Relaxed structures from a DFT study of an adlayer of iPr-dad on Ni/Si-terminated NiSi(111)

They can include metastable forms and reference structures, such as a clean host or a free molecule. Learned potentials proposed many of the starting structures, and made any amorphous part.

A slab (C8H16N2Ni56Si64), relaxed in rev-vdW-DF2 with the first 68 atoms held:
146
Lattice="12.7812 0 0 -2.3901 12.0786 0 0 0 27.5" pbc="T T F"
Si 12.391 1.375 6
Si 5.402 4.395 6
Si 11.195 7.415 6
Si 4.207 10.434 6
Ni 7.761 0.351 6.214
Ni 0.773 3.371 6.214
Ni 6.566 6.391 6.214
Ni -0.422 9.41 6.214
Si 2.795 2.331 6.349
Si 8.588 5.351 6.349
Si 1.6 8.37 6.349
Si 7.393 11.39 6.349
Si 8.068 2.721 6.425
Si 1.08 5.741 6.425
Si 6.873 8.76 6.425
Si -0.115 11.78 6.425
Ni 10.09 1.681 6.56
Ni 3.102 4.701 6.56
Ni 8.895 7.721 6.56
Ni 1.907 10.74 6.56
Si 5.46 0.657 6.774
Si 11.253 3.677 6.774
Si 4.265 6.697 6.774
Si 10.058 9.716 6.774
Ni 4.741 2.824 7.511
Ni 10.534 5.844 7.511
Ni 3.546 8.863 7.511
Ni 9.339 11.883 7.511
Ni 1.213 1.257 7.78
Ni 7.007 4.277 7.78
Ni 0.018 7.296 7.78
Ni 5.811 10.316 7.78
Si 7.483 0.404 8.517
Si 0.494 3.424 8.517
Si 6.288 6.443 8.517
Si -0.701 9.463 8.517
Ni 8.646 2.4 8.731
Ni 1.658 5.42 8.731
Ni 7.451 8.439 8.731
Ni 0.463 11.459 8.731
Si 10.668 1.36 8.866
Si 3.16 1.75 8.942
Si 3.68 4.379 8.866
Si 8.953 4.77 8.942
Si 9.473 7.399 8.866
Si 1.965 7.789 8.942
Si 2.485 10.419 8.866
Si 7.758 10.809 8.942
Ni 5.182 0.71 9.077
Ni 10.975 3.73 9.077
Ni 3.987 6.749 9.077
Ni 9.78 9.769 9.077
Si 6.345 2.706 9.291
Si -0.643 5.725 9.291
Si 5.15 8.745 9.291
Si -1.838 11.765 9.291
Ni -0.167 1.853 10.028
Ni 5.627 4.873 10.028
Ni -1.362 7.892 10.028
Ni 4.432 10.912 10.028
Ni 9.087 0.286 10.296
Ni 2.099 3.305 10.296
Ni 7.892 6.325 10.296
Ni 0.903 9.345 10.296
Si 8.368 2.453 11.033
Si 1.38 5.472 11.033
Si 7.173 8.492 11.033
Si 0.185 11.512 11.033
Ni 3.726 1.42 11.229
Ni 9.523 4.44 11.234
Ni 8.339 10.478 11.213
Ni 2.536 7.489 11.259
Si 5.747 0.373 11.405
Si 11.53 3.368 11.417
Si 4.544 6.406 11.412
Si 9.826 6.807 11.443
Si 10.343 9.434 11.41
Si 11.028 0.747 11.49
Si 4.027 3.791 11.492
Si 2.849 9.85 11.454
Ni 6.052 2.742 11.57
Ni -0.929 5.745 11.577
Ni 4.864 8.789 11.582
Ni -2.113 11.791 11.575
Si 0.256 7.741 11.736
Si 1.441 1.737 11.778
Si 7.231 4.742 11.793
Si 6.059 10.781 11.787
Ni 7.693 0.886 12.539
Ni 0.688 3.909 12.535
Ni 6.483 6.923 12.533
Ni -0.562 9.964 12.681
Ni 8.747 8.327 12.845
Ni 1.749 11.394 12.843
Ni 9.937 2.291 12.851
Ni 2.955 5.359 12.856
Si 3.389 1.379 13.624
Si 9.177 4.331 13.633
Si 8.045 10.405 13.607
Ni 11.557 0.43 13.726
Ni 4.513 3.479 13.723
Ni 10.292 6.427 13.658
Si 2.257 7.409 13.674
Ni 3.311 9.506 13.676
Si 6.446 2.341 13.936
Ni -0.094 7.51 13.899
Si 5.263 8.389 13.949
Ni 1.063 1.719 13.969
Si 11.866 2.814 14.029
Ni 6.836 4.617 13.988
Si -0.61 5.268 13.981
Si 4.912 5.862 14.024
Si 10.722 8.687 13.979
Ni 5.653 10.662 13.969
Si -1.542 11.58 14.022
Si 3.719 11.893 13.958
Si 9.312 0.472 14.243
Si 8.085 6.524 14.224
Si 1.09 9.554 14.209
Si 2.302 3.592 14.251
N 10.767 9.325 15.608
C -1.507 10.655 15.853
H 2.975 10.085 16.035
N 0.906 10.172 15.966
H 9.826 7.638 16.311
H 8.121 9.449 16.35
C -0.169 10.786 16.405
H -2.209 11.269 16.441
H 4.651 0.356 16.686
C 10.106 8.625 16.728
C 2.167 10.257 16.769
C 8.821 9.316 17.189
H -0.034 11.508 17.22
H 2.05 8.138 17.26
C 2.401 11.618 17.412
H -0.808 7.846 17.526
H 9.019 10.305 17.633
C 2.191 9.103 17.769
H 3.441 11.66 17.766
C 11.078 8.377 17.881
H 8.322 8.703 17.955
H 3.162 9.082 18.284
H -1.388 9.326 18.348
H 1.751 11.798 18.282
H 1.397 9.219 18.523
H 10.595 7.77 18.661

A slab (C8H16N2Ni56Si64), relaxed in rev-vdW-DF2 with the first 68 atoms held:
146
Lattice="12.7812 0 0 -2.3901 12.0786 0 0 0 27.5" pbc="T T F"
Si 12.391 1.375 6
Si 5.402 4.395 6
Si 11.195 7.415 6
Si 4.207 10.434 6
Ni 7.761 0.351 6.214
Ni 0.773 3.371 6.214
Ni 6.566 6.391 6.214
Ni -0.422 9.41 6.214
Si 2.795 2.331 6.349
Si 8.588 5.351 6.349
Si 1.6 8.37 6.349
Si 7.393 11.39 6.349
Si 8.068 2.721 6.425
Si 1.08 5.741 6.425
Si 6.873 8.76 6.425
Si -0.115 11.78 6.425
Ni 10.09 1.681 6.56
Ni 3.102 4.701 6.56
Ni 8.895 7.721 6.56
Ni 1.907 10.74 6.56
Si 5.46 0.657 6.774
Si 11.253 3.677 6.774
Si 4.265 6.697 6.774
Si 10.058 9.716 6.774
Ni 4.741 2.824 7.511
Ni 10.534 5.844 7.511
Ni 3.546 8.863 7.511
Ni 9.339 11.883 7.511
Ni 1.213 1.257 7.78
Ni 7.007 4.277 7.78
Ni 0.018 7.296 7.78
Ni 5.811 10.316 7.78
Si 7.483 0.404 8.517
Si 0.494 3.424 8.517
Si 6.288 6.443 8.517
Si -0.701 9.463 8.517
Ni 8.646 2.4 8.731
Ni 1.658 5.42 8.731
Ni 7.451 8.439 8.731
Ni 0.463 11.459 8.731
Si 10.668 1.36 8.866
Si 3.16 1.75 8.942
Si 3.68 4.379 8.866
Si 8.953 4.77 8.942
Si 9.473 7.399 8.866
Si 1.965 7.789 8.942
Si 2.485 10.419 8.866
Si 7.758 10.809 8.942
Ni 5.182 0.71 9.077
Ni 10.975 3.73 9.077
Ni 3.987 6.749 9.077
Ni 9.78 9.769 9.077
Si 6.345 2.706 9.291
Si -0.643 5.725 9.291
Si 5.15 8.745 9.291
Si -1.838 11.765 9.291
Ni -0.167 1.853 10.028
Ni 5.627 4.873 10.028
Ni -1.362 7.892 10.028
Ni 4.432 10.912 10.028
Ni 9.087 0.286 10.296
Ni 2.099 3.305 10.296
Ni 7.892 6.325 10.296
Ni 0.903 9.345 10.296
Si 8.368 2.453 11.033
Si 1.38 5.472 11.033
Si 7.173 8.492 11.033
Si 0.185 11.512 11.033
Ni 3.726 1.42 11.229
Ni 9.523 4.44 11.234
Ni 8.338 10.478 11.213
Ni 2.536 7.489 11.258
Si 5.747 0.372 11.407
Si 11.53 3.368 11.417
Si 4.544 6.406 11.412
Si 9.826 6.807 11.444
Si 10.342 9.433 11.41
Si 11.028 0.747 11.49
Si 4.028 3.791 11.492
Si 2.849 9.85 11.453
Ni 6.052 2.741 11.57
Ni -0.929 5.745 11.578
Ni 4.864 8.788 11.581
Ni -2.112 11.79 11.575
Si 0.256 7.74 11.734
Si 1.441 1.737 11.778
Si 7.231 4.742 11.793
Si 6.058 10.781 11.788
Ni 7.692 0.886 12.54
Ni 0.689 3.909 12.535
Ni 6.484 6.922 12.533
Ni -0.563 9.964 12.679
Ni 8.747 8.327 12.846
Ni 1.749 11.393 12.843
Ni 9.938 2.29 12.851
Ni 2.956 5.358 12.856
Si 3.389 1.379 13.626
Si 9.178 4.331 13.633
Si 8.044 10.404 13.608
Ni 11.559 0.428 13.726
Ni 4.513 3.479 13.722
Ni 10.292 6.428 13.659
Si 2.257 7.407 13.672
Ni 3.312 9.504 13.673
Si 6.446 2.341 13.937
Ni -0.096 7.507 13.896
Si 5.264 8.389 13.947
Ni 1.063 1.72 13.969
Si 11.866 2.813 14.029
Ni 6.836 4.617 13.988
Si -0.613 5.266 13.981
Si 4.912 5.862 14.023
Si 10.723 8.688 13.979
Ni 5.652 10.662 13.969
Si -1.536 11.582 14.023
Si 3.717 11.893 13.962
Si 9.313 0.472 14.242
Si 8.085 6.524 14.225
Si 1.089 9.548 14.202
Si 2.303 3.592 14.25
N 10.764 9.332 15.606
C -1.497 10.658 15.852
H 2.982 10.085 16.023
N 0.911 10.151 15.966
H 9.799 7.657 16.305
H 8.129 9.503 16.367
C -0.158 10.772 16.408
H -2.193 11.276 16.443
C 10.1 8.636 16.726
H 4.652 0.3 16.827
C 2.173 10.2 16.768
H 2.076 8.052 17.114
C 8.83 9.346 17.201
H -0.017 11.482 17.232
H -0.824 7.815 17.503
C 2.398 11.517 17.499
C 2.213 8.981 17.688
H 9.049 10.325 17.657
C 11.076 8.363 17.869
H 3.435 11.537 17.863
H 8.323 8.733 17.962
H 3.189 8.932 18.192
H -1.365 9.302 18.337
H 1.742 11.636 18.375
H 1.423 9.039 18.453
H 10.588 7.762 18.651

A slab (C8H16N2Ni56Si64), relaxed in rev-vdW-DF2 with the first 68 atoms held:
146
Lattice="12.7812 0 0 -2.3901 12.0786 0 0 0 27.5" pbc="T T F"
Si 12.391 1.375 6
Si 5.402 4.395 6
Si 11.195 7.415 6
Si 4.207 10.434 6
Ni 7.761 0.351 6.214
Ni 0.773 3.371 6.214
Ni 6.566 6.391 6.214
Ni -0.422 9.41 6.214
Si 2.795 2.331 6.349
Si 8.588 5.351 6.349
Si 1.6 8.37 6.349
Si 7.393 11.39 6.349
Si 8.068 2.721 6.425
Si 1.08 5.741 6.425
Si 6.873 8.76 6.425
Si -0.115 11.78 6.425
Ni 10.09 1.681 6.56
Ni 3.102 4.701 6.56
Ni 8.895 7.721 6.56
Ni 1.907 10.74 6.56
Si 5.46 0.657 6.774
Si 11.253 3.677 6.774
Si 4.265 6.697 6.774
Si 10.058 9.716 6.774
Ni 4.741 2.824 7.511
Ni 10.534 5.844 7.511
Ni 3.546 8.863 7.511
Ni 9.339 11.883 7.511
Ni 1.213 1.257 7.78
Ni 7.007 4.277 7.78
Ni 0.018 7.296 7.78
Ni 5.811 10.316 7.78
Si 7.483 0.404 8.517
Si 0.494 3.424 8.517
Si 6.288 6.443 8.517
Si -0.701 9.463 8.517
Ni 8.646 2.4 8.731
Ni 1.658 5.42 8.731
Ni 7.451 8.439 8.731
Ni 0.463 11.459 8.731
Si 10.668 1.36 8.866
Si 3.16 1.75 8.942
Si 3.68 4.379 8.866
Si 8.953 4.77 8.942
Si 9.473 7.399 8.866
Si 1.965 7.789 8.942
Si 2.485 10.419 8.866
Si 7.758 10.809 8.942
Ni 5.182 0.71 9.077
Ni 10.975 3.73 9.077
Ni 3.987 6.749 9.077
Ni 9.78 9.769 9.077
Si 6.345 2.706 9.291
Si -0.643 5.725 9.291
Si 5.15 8.745 9.291
Si -1.838 11.765 9.291
Ni -0.167 1.853 10.028
Ni 5.627 4.873 10.028
Ni -1.362 7.892 10.028
Ni 4.432 10.912 10.028
Ni 9.087 0.286 10.296
Ni 2.099 3.305 10.296
Ni 7.892 6.325 10.296
Ni 0.903 9.345 10.296
Si 8.368 2.453 11.033
Si 1.38 5.472 11.033
Si 7.173 8.492 11.033
Si 0.185 11.512 11.033
Ni 9.528 4.445 11.213
Ni 2.533 7.462 11.218
Ni 8.329 10.476 11.229
Ni 3.727 1.451 11.255
Si 5.737 0.371 11.411
Si 11.522 3.387 11.401
Si 4.562 6.418 11.407
Si 10.336 9.406 11.416
Si 11.025 0.77 11.452
Si 4.038 3.81 11.469
Si 9.842 6.78 11.51
Si 2.829 9.837 11.496
Ni 6.054 2.755 11.589
Ni -0.91 5.747 11.575
Ni 4.856 8.784 11.574
Ni -2.132 11.781 11.568
Si 1.448 1.706 11.757
Si 7.252 4.744 11.793
Si 0.242 7.78 11.774
Si 6.04 10.777 11.784
Ni 7.676 0.888 12.522
Ni -0.508 9.963 12.531
Ni 6.504 6.921 12.555
Ni 0.601 3.914 12.664
Ni 9.941 2.295 12.848
Ni 2.935 5.383 12.816
Ni 8.76 8.32 12.858
Ni 1.763 11.424 12.859
Si 9.278 4.38 13.6
Si 2.209 7.455 13.599
Si 7.99 10.352 13.633
Ni 11.481 0.386 13.675
Si 3.366 1.387 13.656
Ni 4.477 3.482 13.706
Ni 3.321 9.538 13.726
Ni 10.433 6.462 13.761
Ni 1.037 1.542 13.914
Si 5.233 8.363 13.941
Si -1.765 11.363 13.947
Si 6.435 2.35 13.951
Ni 6.862 4.622 13.976
Si -0.174 5.591 14.029
Si 4.907 5.838 13.989
Ni -0.12 7.811 13.96
Si 10.676 8.88 14.038
Ni 5.634 10.638 13.974
Si 3.723 11.915 14.033
Si 11.838 2.668 14.07
Si 9.271 0.445 14.16
Si 2.251 3.614 14.206
Si 8.159 6.506 14.247
Si 1.111 9.673 14.252
H 9.745 2.121 15.826
N 11.481 3.255 15.848
N 1.686 4.139 15.768
C 0.479 4.944 15.853
C -0.712 4.284 16.401
H 0.669 5.872 16.416
C 10.379 2.585 16.602
H 3.42 3.458 16.633
H 3.489 5.969 16.624
H 9.171 4.397 16.773
H 11.581 0.789 16.86
C 2.538 4.035 16.971
H 11.601 4.714 17.293
C 9.491 3.543 17.39
C 10.971 1.474 17.467
C 3.041 5.399 17.453
H 1.519 2.265 17.72
H 8.588 2.996 17.696
H 10.159 0.894 17.929
H 2.232 6.004 17.894
C 1.853 3.247 18.087
H 3.809 5.263 18.229
H 11.601 1.896 18.265
H 9.972 3.917 18.306
H 0.977 3.792 18.475
H 2.545 3.091 18.928

A slab (C8H16N2Ni56Si64), relaxed in rev-vdW-DF2 with the first 68 atoms held:
146
Lattice="12.7812 0 0 -2.3901 12.0786 0 0 0 27.5" pbc="T T F"
Si 12.391 1.375 6
Si 5.402 4.395 6
Si 11.195 7.415 6
Si 4.207 10.434 6
Ni 7.761 0.351 6.214
Ni 0.773 3.371 6.214
Ni 6.566 6.391 6.214
Ni -0.422 9.41 6.214
Si 2.795 2.331 6.349
Si 8.588 5.351 6.349
Si 1.6 8.37 6.349
Si 7.393 11.39 6.349
Si 8.068 2.721 6.425
Si 1.08 5.741 6.425
Si 6.873 8.76 6.425
Si -0.115 11.78 6.425
Ni 10.09 1.681 6.56
Ni 3.102 4.701 6.56
Ni 8.895 7.721 6.56
Ni 1.907 10.74 6.56
Si 5.46 0.657 6.774
Si 11.253 3.677 6.774
Si 4.265 6.697 6.774
Si 10.058 9.716 6.774
Ni 4.741 2.824 7.511
Ni 10.534 5.844 7.511
Ni 3.546 8.863 7.511
Ni 9.339 11.883 7.511
Ni 1.213 1.257 7.78
Ni 7.007 4.277 7.78
Ni 0.018 7.296 7.78
Ni 5.811 10.316 7.78
Si 7.483 0.404 8.517
Si 0.494 3.424 8.517
Si 6.288 6.443 8.517
Si -0.701 9.463 8.517
Ni 8.646 2.4 8.731
Ni 1.658 5.42 8.731
Ni 7.451 8.439 8.731
Ni 0.463 11.459 8.731
Si 10.668 1.36 8.866
Si 3.16 1.75 8.942
Si 3.68 4.379 8.866
Si 8.953 4.77 8.942
Si 9.473 7.399 8.866
Si 1.965 7.789 8.942
Si 2.485 10.419 8.866
Si 7.758 10.809 8.942
Ni 5.182 0.71 9.077
Ni 10.975 3.73 9.077
Ni 3.987 6.749 9.077
Ni 9.78 9.769 9.077
Si 6.345 2.706 9.291
Si -0.643 5.725 9.291
Si 5.15 8.745 9.291
Si -1.838 11.765 9.291
Ni -0.167 1.853 10.028
Ni 5.627 4.873 10.028
Ni -1.362 7.892 10.028
Ni 4.432 10.912 10.028
Ni 9.087 0.286 10.296
Ni 2.099 3.305 10.296
Ni 7.892 6.325 10.296
Ni 0.903 9.345 10.296
Si 8.368 2.453 11.033
Si 1.38 5.472 11.033
Si 7.173 8.492 11.033
Si 0.185 11.512 11.033
Ni 3.719 1.42 11.228
Ni 2.544 7.463 11.209
Ni 9.517 4.474 11.303
Ni 8.313 10.505 11.268
Si 5.74 0.358 11.415
Si 11.524 3.373 11.424
Si 4.564 6.407 11.411
Si 9.843 6.828 11.402
Si 10.331 9.434 11.428
Si 11.022 0.773 11.489
Si 4.028 3.789 11.478
Si 2.83 9.835 11.497
Ni -2.142 11.781 11.531
Ni 6.046 2.728 11.569
Ni -0.924 5.754 11.57
Ni 4.855 8.779 11.575
Si 1.426 1.722 11.798
Si 7.218 4.73 11.78
Si 0.263 7.763 11.772
Si 6.024 10.774 11.791
Ni 7.688 0.881 12.549
Ni 0.696 3.91 12.538
Ni 6.49 6.934 12.592
Ni -0.549 9.95 12.647
Ni 2.948 5.36 12.834
Ni 8.746 8.36 12.77
Ni 9.927 2.303 12.872
Ni 1.748 11.409 12.86
Si 3.419 1.399 13.628
Ni 10.296 6.386 13.591
Si 2.221 7.414 13.599
Ni 11.54 0.404 13.706
Ni 4.526 3.499 13.709
Si 9.129 4.346 13.692
Ni 3.307 9.535 13.726
Si -1.564 11.607 13.811
Si 6.462 2.374 13.934
Si -0.528 5.349 13.935
Ni -0.145 7.625 13.946
Si 5.243 8.416 13.938
Si 8.018 10.267 13.932
Ni 1.069 1.74 14.011
Si 11.862 2.836 14.022
Ni 6.838 4.671 13.979
Si 4.881 5.875 13.981
Ni 5.633 10.661 13.986
Si 3.708 11.914 14.019
Si 10.608 8.65 14.102
Si 9.323 0.43 14.192
Si 8.148 6.68 14.243
Si 1.104 9.557 14.24
Si 2.322 3.61 14.252
N 10.03 9.209 15.663
C 8.647 9.634 15.769
N 7.719 7.337 15.953
H 6.649 5.569 16.184
C 7.745 8.614 16.296
H 8.547 10.548 16.383
H -0.331 7.911 16.489
H -0.387 10.525 16.486
C 7.03 6.362 16.857
H 11 7.025 17.012
H 5.143 7.456 16.961
C 10.743 9.191 16.972
H -1.855 11.368 17.047
H 7.038 8.928 17.072
H 8.905 5.301 17.174
C -1.191 7.938 17.178
C -1.232 10.473 17.193
C 5.841 6.924 17.625
H 9.943 9.164 17.734
C 8.089 5.74 17.766
H 5.297 6.083 18.078
H -0.794 7.927 18.206
H -0.817 10.498 18.213
H 7.638 4.945 18.376
H 8.517 6.501 18.439
H 6.143 7.596 18.443

A slab (C16H32N4Ni56Si64), relaxed in rev-vdW-DF2 with the first 68 atoms held:
172
Lattice="12.7812 0 0 -2.3901 12.0786 0 0 0 27.5" pbc="T T F"
Si 12.391 1.375 6
Si 5.402 4.395 6
Si 11.195 7.415 6
Si 4.207 10.434 6
Ni 7.761 0.351 6.214
Ni 0.773 3.371 6.214
Ni 6.566 6.391 6.214
Ni -0.422 9.41 6.214
Si 2.795 2.331 6.349
Si 8.588 5.351 6.349
Si 1.6 8.37 6.349
Si 7.393 11.39 6.349
Si 8.068 2.721 6.425
Si 1.08 5.741 6.425
Si 6.873 8.76 6.425
Si -0.115 11.78 6.425
Ni 10.09 1.681 6.56
Ni 3.102 4.701 6.56
Ni 8.895 7.721 6.56
Ni 1.907 10.74 6.56
Si 5.46 0.657 6.774
Si 11.253 3.677 6.774
Si 4.265 6.697 6.774
Si 10.058 9.716 6.774
Ni 4.741 2.824 7.511
Ni 10.534 5.844 7.511
Ni 3.546 8.863 7.511
Ni 9.339 11.883 7.511
Ni 1.213 1.257 7.78
Ni 7.007 4.277 7.78
Ni 0.018 7.296 7.78
Ni 5.811 10.316 7.78
Si 7.483 0.404 8.517
Si 0.494 3.424 8.517
Si 6.288 6.443 8.517
Si -0.701 9.463 8.517
Ni 8.646 2.4 8.731
Ni 1.658 5.42 8.731
Ni 7.451 8.439 8.731
Ni 0.463 11.459 8.731
Si 10.668 1.36 8.866
Si 3.16 1.75 8.942
Si 3.68 4.379 8.866
Si 8.953 4.77 8.942
Si 9.473 7.399 8.866
Si 1.965 7.789 8.942
Si 2.485 10.419 8.866
Si 7.758 10.809 8.942
Ni 5.182 0.71 9.077
Ni 10.975 3.73 9.077
Ni 3.987 6.749 9.077
Ni 9.78 9.769 9.077
Si 6.345 2.706 9.291
Si -0.643 5.725 9.291
Si 5.15 8.745 9.291
Si -1.838 11.765 9.291
Ni -0.167 1.853 10.028
Ni 5.627 4.873 10.028
Ni -1.362 7.892 10.028
Ni 4.432 10.912 10.028
Ni 9.087 0.286 10.296
Ni 2.099 3.305 10.296
Ni 7.892 6.325 10.296
Ni 0.903 9.345 10.296
Si 8.368 2.453 11.033
Si 1.38 5.472 11.033
Si 7.173 8.492 11.033
Si 0.185 11.512 11.033
Ni 9.535 4.439 11.222
Ni 8.34 10.479 11.223
Ni 3.733 1.448 11.266
Ni 2.538 7.487 11.266
Si 5.75 0.38 11.404
Si 11.533 3.382 11.409
Si 4.555 6.419 11.404
Si 10.338 9.421 11.409
Si 11.029 0.75 11.455
Si 4.044 3.812 11.459
Si 9.833 6.789 11.455
Si 2.849 9.852 11.459
Ni 6.061 2.75 11.584
Ni -0.915 5.739 11.566
Ni 4.866 8.79 11.584
Ni -2.11 11.778 11.566
Si 1.456 1.712 11.729
Si 0.261 7.752 11.728
Si 7.251 4.741 11.787
Si 6.056 10.78 11.787
Ni 7.698 0.877 12.528
Ni 6.503 6.916 12.528
Ni 0.616 3.933 12.693
Ni -0.579 9.972 12.693
Ni 9.94 2.263 12.848
Ni 2.96 5.37 12.843
Ni 8.745 8.302 12.849
Ni 1.765 11.409 12.843
Si 9.224 4.33 13.615
Si 8.029 10.369 13.616
Ni 11.544 0.378 13.679
Si 3.404 1.379 13.671
Ni 4.514 3.461 13.682
Ni 10.349 6.418 13.679
Si 2.209 7.418 13.671
Ni 3.319 9.5 13.682
Ni 1.09 1.637 13.892
Ni -0.105 7.676 13.892
Si 6.467 2.335 13.952
Si 11.863 2.669 14.011
Ni 6.854 4.6 13.974
Si -0.405 5.488 14.045
Si 4.939 5.85 13.963
Si 5.272 8.374 13.952
Si 10.668 8.709 14.011
Ni 5.659 10.639 13.974
Si -1.599 11.527 14.046
Si 3.744 11.889 13.963
Si 9.307 0.457 14.24
Si 2.303 3.594 14.213
Si 8.112 6.496 14.24
Si 1.108 9.633 14.214
N 11.943 3.286 15.658
N 10.749 9.325 15.658
C -0.33 4.618 15.9
C -1.525 10.656 15.9
N 2.1 4.179 15.977
N 0.905 10.217 15.978
H 4.163 4.021 16.072
H 2.968 10.058 16.073
H 10.968 1.611 16.33
H 9.777 7.647 16.328
C 1.011 4.755 16.445
C -0.184 10.795 16.445
H 9.328 3.483 16.456
H -1.031 5.233 16.489
H 8.136 9.517 16.46
H -2.226 11.271 16.49
H 4.74 0.368 16.624
H 3.546 6.407 16.632
C 11.288 2.577 16.769
C 3.353 4.244 16.79
C 10.097 8.613 16.768
C 2.158 10.284 16.791
H 3.12 2.159 17.347
C 10.032 3.289 17.28
H 1.142 5.448 17.286
C 8.841 9.323 17.283
H -0.054 11.489 17.285
C 3.631 5.616 17.393
H 1.929 8.201 17.354
C 2.436 11.658 17.388
H 0.371 1.731 17.497
H -0.817 7.768 17.491
C 3.323 3.126 17.83
H 10.272 4.249 17.765
H 4.663 5.628 17.773
C 2.128 9.17 17.834
H 9.082 10.283 17.768
H 3.469 11.673 17.766
C 12.277 2.267 17.894
C 11.087 8.3 17.891
H 9.521 2.659 18.025
H 8.332 8.693 18.028
H 2.965 5.853 18.239
H 1.772 11.899 18.233
H 4.296 3.062 18.339
H 3.101 9.111 18.346
H -0.151 3.191 18.381
H -1.342 9.224 18.381
H 2.542 3.309 18.585
H 1.345 9.354 18.587
H 11.797 1.646 18.667
H 10.611 7.675 18.662

A slab (C16H32N4Ni56Si64), relaxed in rev-vdW-DF2 with the first 68 atoms held:
172
Lattice="12.7812 0 0 -2.3901 12.0786 0 0 0 27.5" pbc="T T F"
Si 12.391 1.375 6
Si 5.402 4.395 6
Si 11.195 7.415 6
Si 4.207 10.434 6
Ni 7.761 0.351 6.214
Ni 0.773 3.371 6.214
Ni 6.566 6.391 6.214
Ni -0.422 9.41 6.214
Si 2.795 2.331 6.349
Si 8.588 5.351 6.349
Si 1.6 8.37 6.349
Si 7.393 11.39 6.349
Si 8.068 2.721 6.425
Si 1.08 5.741 6.425
Si 6.873 8.76 6.425
Si -0.115 11.78 6.425
Ni 10.09 1.681 6.56
Ni 3.102 4.701 6.56
Ni 8.895 7.721 6.56
Ni 1.907 10.74 6.56
Si 5.46 0.657 6.774
Si 11.253 3.677 6.774
Si 4.265 6.697 6.774
Si 10.058 9.716 6.774
Ni 4.741 2.824 7.511
Ni 10.534 5.844 7.511
Ni 3.546 8.863 7.511
Ni 9.339 11.883 7.511
Ni 1.213 1.257 7.78
Ni 7.007 4.277 7.78
Ni 0.018 7.296 7.78
Ni 5.811 10.316 7.78
Si 7.483 0.404 8.517
Si 0.494 3.424 8.517
Si 6.288 6.443 8.517
Si -0.701 9.463 8.517
Ni 8.646 2.4 8.731
Ni 1.658 5.42 8.731
Ni 7.451 8.439 8.731
Ni 0.463 11.459 8.731
Si 10.668 1.36 8.866
Si 3.16 1.75 8.942
Si 3.68 4.379 8.866
Si 8.953 4.77 8.942
Si 9.473 7.399 8.866
Si 1.965 7.789 8.942
Si 2.485 10.419 8.866
Si 7.758 10.809 8.942
Ni 5.182 0.71 9.077
Ni 10.975 3.73 9.077
Ni 3.987 6.749 9.077
Ni 9.78 9.769 9.077
Si 6.345 2.706 9.291
Si -0.643 5.725 9.291
Si 5.15 8.745 9.291
Si -1.838 11.765 9.291
Ni -0.167 1.853 10.028
Ni 5.627 4.873 10.028
Ni -1.362 7.892 10.028
Ni 4.432 10.912 10.028
Ni 9.087 0.286 10.296
Ni 2.099 3.305 10.296
Ni 7.892 6.325 10.296
Ni 0.903 9.345 10.296
Si 8.368 2.453 11.033
Si 1.38 5.472 11.033
Si 7.173 8.492 11.033
Si 0.185 11.512 11.033
Ni 9.535 4.439 11.223
Ni 8.34 10.479 11.222
Ni 3.733 1.447 11.265
Ni 2.538 7.487 11.265
Si 5.75 0.379 11.404
Si 11.532 3.382 11.409
Si 4.555 6.419 11.405
Si 10.337 9.421 11.409
Si 11.029 0.75 11.456
Si 4.044 3.812 11.459
Si 9.834 6.789 11.455
Si 2.849 9.851 11.458
Ni 6.061 2.75 11.584
Ni -0.915 5.739 11.566
Ni 4.866 8.789 11.584
Ni -2.11 11.778 11.566
Si 1.457 1.712 11.728
Si 0.261 7.751 11.728
Si 7.25 4.741 11.787
Si 6.055 10.78 11.787
Ni 7.698 0.877 12.529
Ni 6.503 6.916 12.529
Ni 0.616 3.932 12.692
Ni -0.579 9.971 12.692
Ni 9.94 2.263 12.849
Ni 2.96 5.369 12.843
Ni 8.745 8.302 12.849
Ni 1.765 11.408 12.843
Si 9.224 4.329 13.616
Si 8.029 10.368 13.615
Ni 11.544 0.378 13.68
Si 3.404 1.377 13.67
Ni 4.514 3.46 13.682
Ni 10.349 6.417 13.68
Si 2.21 7.417 13.671
Ni 3.319 9.5 13.682
Ni 1.089 1.635 13.89
Ni -0.105 7.675 13.891
Si 6.468 2.335 13.952
Si 11.864 2.669 14.012
Ni 6.854 4.601 13.974
Si -0.402 5.487 14.046
Si 4.938 5.849 13.964
Si 5.273 8.375 13.952
Si 10.668 8.708 14.011
Ni 5.659 10.64 13.974
Si -1.598 11.526 14.046
Si 3.743 11.888 13.964
Si 9.308 0.457 14.24
Si 2.303 3.591 14.212
Si 8.113 6.496 14.24
Si 1.108 9.631 14.212
N 11.941 3.287 15.658
N 10.748 9.325 15.658
C -0.327 4.617 15.901
C -1.522 10.655 15.902
N 2.101 4.166 15.978
N 0.906 10.207 15.978
H 4.162 3.993 16.076
H 2.968 10.037 16.074
H 10.961 1.614 16.329
H 9.773 7.649 16.33
C 1.014 4.746 16.447
C -0.181 10.786 16.447
H 9.325 3.49 16.453
H -1.025 5.233 16.492
H 8.131 9.52 16.451
H -2.221 11.271 16.492
H 4.757 0.344 16.643
H 3.564 6.379 16.642
C 11.283 2.58 16.768
C 3.353 4.218 16.794
C 10.092 8.616 16.769
C 2.159 10.261 16.793
H 3.107 2.132 17.338
C 10.028 3.294 17.278
H 1.147 5.434 17.293
H 1.917 8.174 17.337
C 8.834 9.327 17.277
H -0.048 11.475 17.292
C 3.641 5.586 17.402
C 2.444 11.628 17.402
H 0.365 1.734 17.498
H -0.824 7.777 17.5
C 3.314 3.096 17.827
H 10.27 4.254 17.762
H 4.672 5.589 17.784
C 2.122 9.137 17.826
H 9.073 10.289 17.761
H 3.476 11.632 17.784
C 12.269 2.267 17.895
C 11.078 8.308 17.896
H 9.515 2.667 18.023
H 8.322 8.699 18.022
H 2.975 5.827 18.245
H 1.778 11.869 18.245
H 4.285 3.023 18.339
H 3.095 9.067 18.336
H -0.161 3.191 18.384
H -1.356 9.234 18.385
H 2.532 3.279 18.581
H 1.34 9.319 18.581
H 11.789 1.643 18.665
H 10.599 7.683 18.666
